Relaxed structures: Pnma TiSi(210) on Fd-3m YNi2(100)

1 cell of TiSi(210) on 2 of YNi2(100), with [001] along [011]; the film is strained by +3.1% and +0.7% in the plane and −0.4% along its normal. The learned potential PET-MAD placed the film on the substrate, for up to three pairs of terminations. DFT then relaxed up to 6 Å on each side of the interface, with the rest of the substrate held and the rest of the film rigid, and the same atoms of each slab alone.

The interface (28 Ni, 20 Si, 20 Ti and 14 Y atoms), relaxed in r2SCAN+rVV10:
82
Lattice="5.0211 0 0 0 10.0423 0 0 0 38.4" pbc="T T F"
Y 0.005 2.504 7.484
Y 0.005 7.525 7.484
Ni 2.514 1.234 8.527
Ni 2.513 3.778 8.523
Ni 2.514 6.255 8.527
Ni 2.513 8.799 8.523
Y 0.001 5.015 9.376
Y 0.001 10.036 9.376
Ni 1.228 2.509 10.16
Ni 3.79 2.509 10.162
Ni 1.228 7.53 10.16
Ni 3.79 7.53 10.162
Y 2.512 0 11.112
Y 2.512 5.021 11.112
Ni 0.001 1.257 11.97
Ni 0.001 3.762 11.968
Ni 0.001 6.278 11.97
Ni 0.001 8.783 11.968
Y 2.511 2.511 12.851
Y 2.511 7.532 12.851
Ni 1.255 0 13.739
Ni 3.766 0 13.739
Ni 1.255 5.021 13.739
Ni 3.766 5.021 13.739
Y 0 2.502 14.638
Y 0 7.523 14.638
Ni 2.483 1.256 15.497
Ni 2.54 3.753 15.492
Ni 2.538 6.277 15.497
Ni 2.482 8.774 15.492
Y 0.14 5.003 16.409
Y 4.882 10.023 16.409
Ni 3.808 2.521 17.233
Ni 1.214 7.542 17.233
Ni 1.304 2.491 17.28
Ni 3.717 7.512 17.28
Y 2.73 4.996 18.134
Y 2.292 10.018 18.134
Ni 4.907 1.312 19.033
Ni 0.115 6.333 19.033
Ni 0.167 3.731 19.12
Ni 4.854 8.752 19.12
Si 3.405 0.219 20.537
Ti 2.039 2.583 20.499
Si 1.616 5.24 20.538
Ti 2.982 7.605 20.499
Si 4.588 2.269 21.094
Ti 4.158 4.89 21.149
Si 0.433 7.29 21.094
Ti 0.864 9.911 21.149
Si 3.053 3.08 22.837
Si 1.969 8.101 22.837
Ti 3.183 0.453 23.052
Ti 1.839 5.474 23.053
Ti 0.635 2.476 23.49
Ti 4.386 7.497 23.491
Si 4.454 4.861 23.66
Si 0.568 9.882 23.66
Si 1.982 0.835 25.294
Si 3.039 5.857 25.294
Ti 3.119 3.214 25.422
Ti 1.901 8.237 25.422
Ti 4.41 0.226 25.908
Ti 0.612 5.249 25.908
Si 0.53 2.615 26.052
Si 4.493 7.636 26.052
Si 2.002 3.566 27.668
Si 3.019 8.588 27.666
Ti 1.873 0.938 27.846
Ti 3.145 5.959 27.846
Ti 4.421 2.961 28.343
Ti 0.599 7.983 28.343
Si 4.432 0.328 28.435
Si 0.59 5.349 28.436
Ti 1.912 3.64 30.161
Ti 3.111 8.661 30.16
Si 3.096 1.274 30.292
Si 1.925 6.296 30.296
Ti 0.636 0.635 30.568
Ti 4.384 5.657 30.569
Si 4.509 3.087 30.981
Si 0.514 8.106 30.984

The strained slab of Pnma TiSi(210) alone (20 Si and 20 Ti atoms), relaxed in r2SCAN+rVV10:
40
Lattice="5.0211 0 0 0 10.0423 0 0 0 24" pbc="T T F"
Si 3.003 0.249 6.698
Si 2.017 5.27 6.698
Ti 1.866 2.695 7.077
Ti 3.154 7.716 7.078
Si 4.437 2.061 7.344
Si 0.583 7.083 7.344
Ti 4.429 4.709 7.497
Ti 0.591 9.73 7.496
Si 3.107 3.028 9.208
Si 1.913 8.05 9.208
Ti 3.116 0.386 9.333
Ti 1.903 5.407 9.334
Ti 0.642 2.424 9.799
Ti 4.378 7.445 9.799
Si 4.503 4.811 10
Si 0.516 9.832 9.999
Si 1.98 0.767 11.614
Si 3.039 5.789 11.614
Ti 3.118 3.143 11.754
Ti 1.9 8.166 11.755
Ti 4.409 0.155 12.24
Ti 0.611 5.178 12.241
Si 0.529 2.543 12.384
Si 4.492 7.565 12.385
Si 2.001 3.495 14
Si 3.018 8.517 13.999
Ti 1.872 0.867 14.179
Ti 3.144 5.888 14.178
Ti 4.42 2.89 14.675
Ti 0.598 7.912 14.676
Si 4.431 0.257 14.767
Si 0.589 5.278 14.768
Ti 1.911 3.569 16.493
Ti 3.11 8.59 16.492
Si 3.095 1.203 16.625
Si 1.924 6.225 16.628
Ti 0.635 0.564 16.9
Ti 4.383 5.586 16.901
Si 4.508 3.016 17.313
Si 0.513 8.035 17.316

The interface (28 Ni, 20 Si, 20 Ti and 14 Y atoms), relaxed in r2SCAN+rVV10:
82
Lattice="5.0211 0 0 0 10.0423 0 0 0 38.4" pbc="T T F"
Ni 2.512 1.238 7.615
Ni 2.514 3.786 7.611
Ni 2.512 6.259 7.615
Ni 2.514 8.807 7.611
Y 0.001 0 7.927
Y 0.001 5.021 7.927
Ni 1.231 2.511 9.189
Ni 3.794 2.511 9.188
Ni 1.231 7.532 9.189
Ni 3.794 7.532 9.188
Y 2.513 5.019 9.981
Y 2.513 10.04 9.981
Ni 0.001 1.236 10.885
Ni 0.002 3.783 10.885
Ni 0.001 6.257 10.885
Ni 0.002 8.804 10.885
Y 2.511 2.508 11.76
Y 2.511 7.53 11.76
Ni 1.255 0 12.654
Ni 3.766 0 12.654
Ni 1.255 5.021 12.654
Ni 3.766 5.021 12.654
Y 5.013 2.506 13.512
Y 0.008 7.53 13.512
Ni 2.5 1.248 14.425
Ni 2.5 3.76 14.425
Ni 2.521 6.271 14.422
Ni 2.522 8.783 14.427
Y 0.016 5.015 15.294
Y 5.008 10.036 15.3
Ni 1.161 2.503 16.158
Ni 3.732 2.5 16.198
Ni 1.289 7.524 16.197
Ni 3.861 7.525 16.159
Y 2.548 5.016 16.994
Y 2.476 10.037 17.01
Ni 4.869 1.258 18.071
Ni 4.947 3.751 18.079
Ni 0.153 6.276 18.069
Ni 0.071 8.769 18.083
Y 2.273 2.506 18.601
Y 2.745 7.512 18.601
Si 0.741 0.08 19.9
Si 4.281 5.099 19.901
Ti 4.534 2.491 20.544
Ti 0.487 7.514 20.544
Ti 1.755 4.617 20.941
Ti 3.267 9.637 20.937
Si 2.021 1.89 21.197
Si 3 6.912 21.199
Ti 0.591 0.25 22.727
Ti 4.43 5.271 22.729
Si 0.569 2.921 22.766
Si 4.453 7.942 22.767
Ti 3.163 2.35 23.405
Ti 1.859 7.372 23.406
Si 2.004 4.726 23.487
Si 3.018 9.747 23.485
Si 4.496 0.683 25.11
Si 0.525 5.705 25.111
Ti 0.608 3.073 25.284
Ti 4.412 8.096 25.285
Ti 1.9 0.085 25.771
Ti 3.123 5.107 25.771
Si 3.041 2.473 25.914
Si 1.983 7.495 25.915
Si 4.513 3.425 27.53
Si 0.508 8.446 27.529
Ti 4.383 0.797 27.709
Ti 0.634 5.818 27.708
Ti 1.91 2.819 28.205
Ti 3.11 7.841 28.206
Si 1.921 0.187 28.297
Si 3.1 5.208 28.299
Ti 4.423 3.499 30.023
Ti 0.6 8.52 30.022
Si 0.586 1.133 30.155
Si 4.436 6.155 30.158
Ti 3.147 0.493 30.43
Ti 1.873 5.516 30.432
Si 1.998 2.946 30.843
Si 3.025 7.964 30.846
